Relaxed structures from a DFT study of MoO2(NH) adsorbed on Mo/N-terminated β-Mo2N(001)

They can include metastable forms and reference structures, such as a clean host or a free molecule. Learned potentials proposed many of the starting structures, and made any amorphous part.

A slab (HMo73N37O2), relaxed in rev-vdW-DF2 with the first 72 atoms held:
113
Lattice="12.0037 0 0 -3.0009 9.0027 0 0 0 27.5" pbc="T T F"
Mo 1.511 1.5 6
Mo 7.512 1.5 6
Mo -1.49 4.501 6
Mo 4.511 4.501 6
Mo 1.51 7.502 6
Mo 7.512 7.502 6
N 0.01 0 6.094
N 6.012 0 6.094
N 3.011 3.001 6.094
N 9.013 3.001 6.094
N 0.01 6.002 6.094
N 6.012 6.002 6.094
Mo 4.511 1.5 6.189
Mo 10.513 1.5 6.189
Mo 1.511 4.501 6.189
Mo 7.512 4.501 6.189
Mo -1.49 7.502 6.189
Mo 4.511 7.502 6.189
Mo 3.011 0 7.997
Mo 9.013 0 7.997
Mo 0.01 3.001 7.997
Mo 6.012 3.001 7.997
Mo 3.011 6.002 7.997
Mo 9.013 6.002 7.997
N 1.511 1.5 8.091
N 7.512 1.5 8.091
N -1.49 4.501 8.091
N 4.511 4.501 8.091
N 1.51 7.502 8.091
N 7.512 7.502 8.091
Mo 0.01 0 8.185
Mo 6.012 0 8.185
Mo 3.011 3.001 8.185
Mo 9.013 3.001 8.185
Mo 0.01 6.002 8.185
Mo 6.012 6.002 8.185
Mo 4.511 1.5 9.993
Mo 10.513 1.5 9.993
Mo 1.511 4.501 9.993
Mo 7.512 4.501 9.993
Mo -1.49 7.502 9.993
Mo 4.511 7.502 9.993
N 3.011 0 10.088
N 9.013 0 10.088
N 0.01 3.001 10.088
N 6.012 3.001 10.088
N 3.011 6.002 10.088
N 9.013 6.002 10.088
Mo 1.511 1.5 10.182
Mo 7.512 1.5 10.182
Mo -1.49 4.501 10.182
Mo 4.511 4.501 10.182
Mo 1.51 7.502 10.182
Mo 7.512 7.502 10.182
Mo 0.01 0 11.99
Mo 6.012 0 11.99
Mo 3.011 3.001 11.99
Mo 9.013 3.001 11.99
Mo 0.01 6.002 11.99
Mo 6.012 6.002 11.99
N 4.511 1.5 12.084
N 10.513 1.5 12.084
N 1.511 4.501 12.084
N 7.512 4.501 12.084
N -1.49 7.502 12.084
N 4.511 7.502 12.084
Mo 3.011 0 12.178
Mo 9.013 0 12.178
Mo 0.01 3.001 12.178
Mo 6.012 3.001 12.178
Mo 3.011 6.002 12.178
Mo 9.013 6.002 12.178
N 3.014 3.003 14.043
N -2.984 8.991 14.036
N 3.012 8.997 14.045
Mo 1.501 1.497 14.072
Mo 7.524 1.498 14.069
N 9.013 3.01 14.05
N 0.027 5.985 14.055
N 6.01 6.012 14.064
Mo 4.515 1.5 14.245
Mo 1.563 4.538 14.239
Mo 4.492 4.524 14.159
Mo 10.483 4.479 14.175
Mo 1.524 7.499 14.164
Mo 7.518 7.534 14.16
Mo 10.521 1.482 14.257
Mo 7.55 4.522 14.275
Mo -1.486 7.462 14.255
Mo 4.494 7.491 14.26
Mo 3.031 0.01 15.947
Mo 3.09 3.006 16.036
Mo 5.991 3.04 15.953
Mo 0.001 5.994 16.04
Mo 3.017 6.018 15.974
Mo 9.016 6.008 15.995
Mo 2.928 8.957 16.044
Mo 9.023 0.16 16.106
N 7.35 1.51 16.119
Mo 0.048 3.012 16.065
Mo 6.013 5.973 16.053
Mo 8.956 8.963 16.146
N 1.604 1.484 16.158
Mo 9.063 2.858 16.16
N 10.467 4.549 16.311
N 7.457 7.463 16.296
N 4.496 4.537 16.36
N 1.48 7.455 16.365
Mo 11.009 1.511 18.006
N 9.089 1.602 17.952
O 0.069 3.004 18.097
O 8.993 8.977 18.194
H 8.282 1.533 18.579

A slab (HMo73N37O2), relaxed in rev-vdW-DF2 with the first 72 atoms held:
113
Lattice="12.0037 0 0 -3.0009 9.0027 0 0 0 27.5" pbc="T T F"
Mo 1.511 1.5 6
Mo 7.512 1.5 6
Mo -1.49 4.501 6
Mo 4.511 4.501 6
Mo 1.51 7.502 6
Mo 7.512 7.502 6
N 0.01 0 6.094
N 6.012 0 6.094
N 3.011 3.001 6.094
N 9.013 3.001 6.094
N 0.01 6.002 6.094
N 6.012 6.002 6.094
Mo 4.511 1.5 6.189
Mo 10.513 1.5 6.189
Mo 1.511 4.501 6.189
Mo 7.512 4.501 6.189
Mo -1.49 7.502 6.189
Mo 4.511 7.502 6.189
Mo 3.011 0 7.997
Mo 9.013 0 7.997
Mo 0.01 3.001 7.997
Mo 6.012 3.001 7.997
Mo 3.011 6.002 7.997
Mo 9.013 6.002 7.997
N 1.511 1.5 8.091
N 7.512 1.5 8.091
N -1.49 4.501 8.091
N 4.511 4.501 8.091
N 1.51 7.502 8.091
N 7.512 7.502 8.091
Mo 0.01 0 8.185
Mo 6.012 0 8.185
Mo 3.011 3.001 8.185
Mo 9.013 3.001 8.185
Mo 0.01 6.002 8.185
Mo 6.012 6.002 8.185
Mo 4.511 1.5 9.993
Mo 10.513 1.5 9.993
Mo 1.511 4.501 9.993
Mo 7.512 4.501 9.993
Mo -1.49 7.502 9.993
Mo 4.511 7.502 9.993
N 3.011 0 10.088
N 9.013 0 10.088
N 0.01 3.001 10.088
N 6.012 3.001 10.088
N 3.011 6.002 10.088
N 9.013 6.002 10.088
Mo 1.511 1.5 10.182
Mo 7.512 1.5 10.182
Mo -1.49 4.501 10.182
Mo 4.511 4.501 10.182
Mo 1.51 7.502 10.182
Mo 7.512 7.502 10.182
Mo 0.01 0 11.99
Mo 6.012 0 11.99
Mo 3.011 3.001 11.99
Mo 9.013 3.001 11.99
Mo 0.01 6.002 11.99
Mo 6.012 6.002 11.99
N 4.511 1.5 12.084
N 10.513 1.5 12.084
N 1.511 4.501 12.084
N 7.512 4.501 12.084
N -1.49 7.502 12.084
N 4.511 7.502 12.084
Mo 3.011 0 12.178
Mo 9.013 0 12.178
Mo 0.01 3.001 12.178
Mo 6.012 3.001 12.178
Mo 3.011 6.002 12.178
Mo 9.013 6.002 12.178
N 3.006 3.009 14.044
N 9.017 3.004 14.048
N -0.006 6.01 14.042
N -2.993 9.001 14.045
N 3.015 9 14.047
Mo 1.519 1.517 14.105
Mo 7.496 1.496 14.105
N 6.022 5.996 14.054
Mo 1.533 7.505 14.117
Mo 4.507 4.473 14.152
Mo 10.498 4.508 14.159
Mo -1.54 7.464 14.238
Mo 7.519 7.497 14.162
Mo 4.524 1.513 14.263
Mo 10.509 1.499 14.254
Mo 1.518 4.514 14.258
Mo 7.535 4.521 14.256
Mo 4.497 7.492 14.262
Mo 9.017 0.003 15.961
Mo -0.008 2.994 15.962
Mo 5.994 2.958 16.009
Mo 9.049 3.024 16.047
Mo 0.012 5.965 16.031
Mo 3.011 5.992 15.967
Mo 6.013 6.036 16.043
Mo 9.005 6.002 15.974
Mo 0 8.999 16.042
Mo 8.959 9 16.039
Mo 5.955 0.088 16.217
N 1.436 1.532 16.205
N 7.564 1.515 16.204
Mo 3.115 2.988 16.188
N 1.532 7.426 16.235
N -1.497 4.524 16.349
N 4.56 4.54 16.277
N 7.51 7.498 16.351
Mo 4.218 1.28 18.027
O -0.054 8.954 18.04
N 5.932 0.424 18.237
O 3.327 2.895 18.209
H 6.72 0.428 18.89

A slab (HMo73N37O2), relaxed in rev-vdW-DF2 with the first 72 atoms held:
113
Lattice="12.0037 0 0 -3.0009 9.0027 0 0 0 27.5" pbc="T T F"
Mo 1.511 1.5 6
Mo 7.512 1.5 6
Mo -1.49 4.501 6
Mo 4.511 4.501 6
Mo 1.51 7.502 6
Mo 7.512 7.502 6
N 0.01 0 6.094
N 6.012 0 6.094
N 3.011 3.001 6.094
N 9.013 3.001 6.094
N 0.01 6.002 6.094
N 6.012 6.002 6.094
Mo 4.511 1.5 6.189
Mo 10.513 1.5 6.189
Mo 1.511 4.501 6.189
Mo 7.512 4.501 6.189
Mo -1.49 7.502 6.189
Mo 4.511 7.502 6.189
Mo 3.011 0 7.997
Mo 9.013 0 7.997
Mo 0.01 3.001 7.997
Mo 6.012 3.001 7.997
Mo 3.011 6.002 7.997
Mo 9.013 6.002 7.997
N 1.511 1.5 8.091
N 7.512 1.5 8.091
N -1.49 4.501 8.091
N 4.511 4.501 8.091
N 1.51 7.502 8.091
N 7.512 7.502 8.091
Mo 0.01 0 8.185
Mo 6.012 0 8.185
Mo 3.011 3.001 8.185
Mo 9.013 3.001 8.185
Mo 0.01 6.002 8.185
Mo 6.012 6.002 8.185
Mo 4.511 1.5 9.993
Mo 10.513 1.5 9.993
Mo 1.511 4.501 9.993
Mo 7.512 4.501 9.993
Mo -1.49 7.502 9.993
Mo 4.511 7.502 9.993
N 3.011 0 10.088
N 9.013 0 10.088
N 0.01 3.001 10.088
N 6.012 3.001 10.088
N 3.011 6.002 10.088
N 9.013 6.002 10.088
Mo 1.511 1.5 10.182
Mo 7.512 1.5 10.182
Mo -1.49 4.501 10.182
Mo 4.511 4.501 10.182
Mo 1.51 7.502 10.182
Mo 7.512 7.502 10.182
Mo 0.01 0 11.99
Mo 6.012 0 11.99
Mo 3.011 3.001 11.99
Mo 9.013 3.001 11.99
Mo 0.01 6.002 11.99
Mo 6.012 6.002 11.99
N 4.511 1.5 12.084
N 10.513 1.5 12.084
N 1.511 4.501 12.084
N 7.512 4.501 12.084
N -1.49 7.502 12.084
N 4.511 7.502 12.084
Mo 3.011 0 12.178
Mo 9.013 0 12.178
Mo 0.01 3.001 12.178
Mo 6.012 3.001 12.178
Mo 3.011 6.002 12.178
Mo 9.013 6.002 12.178
N 3.007 2.998 14.048
N 9.017 2.993 14.044
N 0.012 6.003 14.045
N 6.008 6.004 14.047
N -2.975 8.995 14.042
N 6.002 0.006 14.054
Mo 4.527 4.505 14.105
Mo 10.505 4.484 14.104
Mo 7.489 7.5 14.118
Mo 1.526 1.493 14.159
Mo 7.517 1.529 14.153
Mo -1.441 7.541 14.238
Mo 1.503 7.507 14.162
Mo 4.488 1.481 14.256
Mo 10.506 1.487 14.258
Mo 1.514 4.503 14.254
Mo 7.5 4.489 14.263
Mo 4.526 7.513 14.262
Mo 0.008 0.036 16.031
Mo 3.019 0 15.974
Mo 9.013 0.01 15.967
Mo 0.028 3.008 15.961
Mo 2.974 2.978 16.046
Mo 6.029 3.043 16.009
Mo 0.065 6.005 16.039
Mo 3.007 5.999 15.96
Mo 9.024 6.006 16.042
Mo 3.01 8.968 16.044
Mo 8.908 3.013 16.188
N -1.416 4.471 16.203
N 4.46 4.487 16.204
Mo 6.07 5.914 16.216
N 7.491 7.579 16.236
N 1.517 1.478 16.349
N 7.463 1.462 16.278
N 1.513 7.506 16.351
Mo 7.808 4.723 18.026
O 9.079 6.051 18.04
O 8.697 3.107 18.209
N 6.093 5.577 18.237
H 5.306 5.574 18.892

A slab (HMo73N37O2), relaxed in rev-vdW-DF2 with the first 72 atoms held:
113
Lattice="12.0037 0 0 -3.0009 9.0027 0 0 0 27.5" pbc="T T F"
Mo 1.511 1.5 6
Mo 7.512 1.5 6
Mo -1.49 4.501 6
Mo 4.511 4.501 6
Mo 1.51 7.502 6
Mo 7.512 7.502 6
N 0.01 0 6.094
N 6.012 0 6.094
N 3.011 3.001 6.094
N 9.013 3.001 6.094
N 0.01 6.002 6.094
N 6.012 6.002 6.094
Mo 4.511 1.5 6.189
Mo 10.513 1.5 6.189
Mo 1.511 4.501 6.189
Mo 7.512 4.501 6.189
Mo -1.49 7.502 6.189
Mo 4.511 7.502 6.189
Mo 3.011 0 7.997
Mo 9.013 0 7.997
Mo 0.01 3.001 7.997
Mo 6.012 3.001 7.997
Mo 3.011 6.002 7.997
Mo 9.013 6.002 7.997
N 1.511 1.5 8.091
N 7.512 1.5 8.091
N -1.49 4.501 8.091
N 4.511 4.501 8.091
N 1.51 7.502 8.091
N 7.512 7.502 8.091
Mo 0.01 0 8.185
Mo 6.012 0 8.185
Mo 3.011 3.001 8.185
Mo 9.013 3.001 8.185
Mo 0.01 6.002 8.185
Mo 6.012 6.002 8.185
Mo 4.511 1.5 9.993
Mo 10.513 1.5 9.993
Mo 1.511 4.501 9.993
Mo 7.512 4.501 9.993
Mo -1.49 7.502 9.993
Mo 4.511 7.502 9.993
N 3.011 0 10.088
N 9.013 0 10.088
N 0.01 3.001 10.088
N 6.012 3.001 10.088
N 3.011 6.002 10.088
N 9.013 6.002 10.088
Mo 1.511 1.5 10.182
Mo 7.512 1.5 10.182
Mo -1.49 4.501 10.182
Mo 4.511 4.501 10.182
Mo 1.51 7.502 10.182
Mo 7.512 7.502 10.182
Mo 0.01 0 11.99
Mo 6.012 0 11.99
Mo 3.011 3.001 11.99
Mo 9.013 3.001 11.99
Mo 0.01 6.002 11.99
Mo 6.012 6.002 11.99
N 4.511 1.5 12.084
N 10.513 1.5 12.084
N 1.511 4.501 12.084
N 7.512 4.501 12.084
N -1.49 7.502 12.084
N 4.511 7.502 12.084
Mo 3.011 0 12.178
Mo 9.013 0 12.178
Mo 0.01 3.001 12.178
Mo 6.012 3.001 12.178
Mo 3.011 6.002 12.178
Mo 9.013 6.002 12.178
N 9.015 2.993 14.046
N 0.01 6.003 14.046
N 6.005 6.006 14.043
N -2.978 8.994 14.043
N 6.001 0.004 14.051
Mo 7.517 1.525 14.136
N 3.007 3 14.053
Mo 4.529 4.51 14.128
Mo 10.501 4.483 14.112
Mo 7.486 7.503 14.108
Mo 1.525 1.489 14.16
Mo -1.439 7.541 14.235
Mo 1.509 7.506 14.163
Mo 4.495 1.492 14.26
Mo 10.499 1.488 14.264
Mo 1.513 4.503 14.253
Mo 7.486 4.479 14.256
Mo 4.528 7.517 14.268
Mo 0.013 0.036 16.034
Mo 9.01 0.018 15.966
Mo 0.032 3.002 15.966
Mo 2.97 2.985 16.048
Mo 6.011 3.024 15.988
Mo 0.067 6.006 16.04
Mo 3.01 5.995 15.963
Mo 0.019 8.997 15.973
Mo 3.004 8.972 16.041
Mo 9.052 6.022 16.071
Mo 8.897 3.056 16.19
N -1.404 4.463 16.213
N 4.465 4.484 16.24
Mo 6.072 5.907 16.191
N 7.48 7.585 16.215
N 7.466 1.477 16.254
N 1.525 1.475 16.35
N 1.52 7.504 16.354
Mo 7.81 4.794 18.042
N 9.152 6.141 18.078
O 8.569 3.122 18.227
O 6.134 5.606 18.197
H -2.066 6.263 18.724

A slab (HMo73N37O2), relaxed in rev-vdW-DF2 with the first 72 atoms held:
113
Lattice="12.0037 0 0 -3.0009 9.0027 0 0 0 27.5" pbc="T T F"
Mo 1.511 1.5 6
Mo 7.512 1.5 6
Mo -1.49 4.501 6
Mo 4.511 4.501 6
Mo 1.51 7.502 6
Mo 7.512 7.502 6
N 0.01 0 6.094
N 6.012 0 6.094
N 3.011 3.001 6.094
N 9.013 3.001 6.094
N 0.01 6.002 6.094
N 6.012 6.002 6.094
Mo 4.511 1.5 6.189
Mo 10.513 1.5 6.189
Mo 1.511 4.501 6.189
Mo 7.512 4.501 6.189
Mo -1.49 7.502 6.189
Mo 4.511 7.502 6.189
Mo 3.011 0 7.997
Mo 9.013 0 7.997
Mo 0.01 3.001 7.997
Mo 6.012 3.001 7.997
Mo 3.011 6.002 7.997
Mo 9.013 6.002 7.997
N 1.511 1.5 8.091
N 7.512 1.5 8.091
N -1.49 4.501 8.091
N 4.511 4.501 8.091
N 1.51 7.502 8.091
N 7.512 7.502 8.091
Mo 0.01 0 8.185
Mo 6.012 0 8.185
Mo 3.011 3.001 8.185
Mo 9.013 3.001 8.185
Mo 0.01 6.002 8.185
Mo 6.012 6.002 8.185
Mo 4.511 1.5 9.993
Mo 10.513 1.5 9.993
Mo 1.511 4.501 9.993
Mo 7.512 4.501 9.993
Mo -1.49 7.502 9.993
Mo 4.511 7.502 9.993
N 3.011 0 10.088
N 9.013 0 10.088
N 0.01 3.001 10.088
N 6.012 3.001 10.088
N 3.011 6.002 10.088
N 9.013 6.002 10.088
Mo 1.511 1.5 10.182
Mo 7.512 1.5 10.182
Mo -1.49 4.501 10.182
Mo 4.511 4.501 10.182
Mo 1.51 7.502 10.182
Mo 7.512 7.502 10.182
Mo 0.01 0 11.99
Mo 6.012 0 11.99
Mo 3.011 3.001 11.99
Mo 9.013 3.001 11.99
Mo 0.01 6.002 11.99
Mo 6.012 6.002 11.99
N 4.511 1.5 12.084
N 10.513 1.5 12.084
N 1.511 4.501 12.084
N 7.512 4.501 12.084
N -1.49 7.502 12.084
N 4.511 7.502 12.084
Mo 3.011 0 12.178
Mo 9.013 0 12.178
Mo 0.01 3.001 12.178
Mo 6.012 3.001 12.178
Mo 3.011 6.002 12.178
Mo 9.013 6.002 12.178
Mo 7.505 1.51 14.041
N 3.012 3.009 14.045
N 9.007 3.013 14.026
N 3.01 9.001 14.044
Mo 1.51 1.5 14.063
N 0.018 5.998 14.067
N 6.006 6.012 14.066
N -2.985 9 14.067
Mo 4.518 1.508 14.248
Mo 4.504 4.506 14.171
Mo 10.508 4.476 14.172
Mo 1.542 7.474 14.166
Mo 4.463 7.457 14.241
Mo 7.546 7.515 14.171
Mo 10.516 1.539 14.257
Mo 1.535 4.517 14.256
Mo 7.533 4.521 14.271
Mo -1.524 7.487 14.277
Mo 6.001 2.986 15.947
Mo 0.05 8.979 15.946
Mo 9.013 0.056 16.02
Mo 0.005 2.889 16.045
Mo 3.078 3.036 16.042
Mo 3.018 5.987 15.984
Mo 9.031 6.019 16.003
Mo 2.941 8.983 16.04
Mo 11.896 0.095 16.145
N 1.649 1.465 16.123
N 7.446 1.496 16.132
Mo 9.015 3.033 16.139
Mo -0.01 6.004 16.055
Mo 6.008 6.01 16.054
N -1.46 4.494 16.322
N 7.525 7.431 16.326
N 4.536 4.527 16.362
N 1.515 7.446 16.352
N -0.252 1.517 17.784
O 8.972 2.75 18.141
Mo 9.893 1.159 18.243
H 0.551 1.491 18.422
O 9.62 0.158 19.601
